Relaxed crystal structures

Sc3RhO6 (Ia-3), relaxed in r2SCAN:
{"group": "Ia-3", "cell": {"a": 9.761}, "sites": [["Rh", "8b", 0.25, 0.25, 0.25], ["Sc", "24d", 0.4629, 0, 0.25], ["O", "48e", 0.3903, 0.155, 0.3803]]}
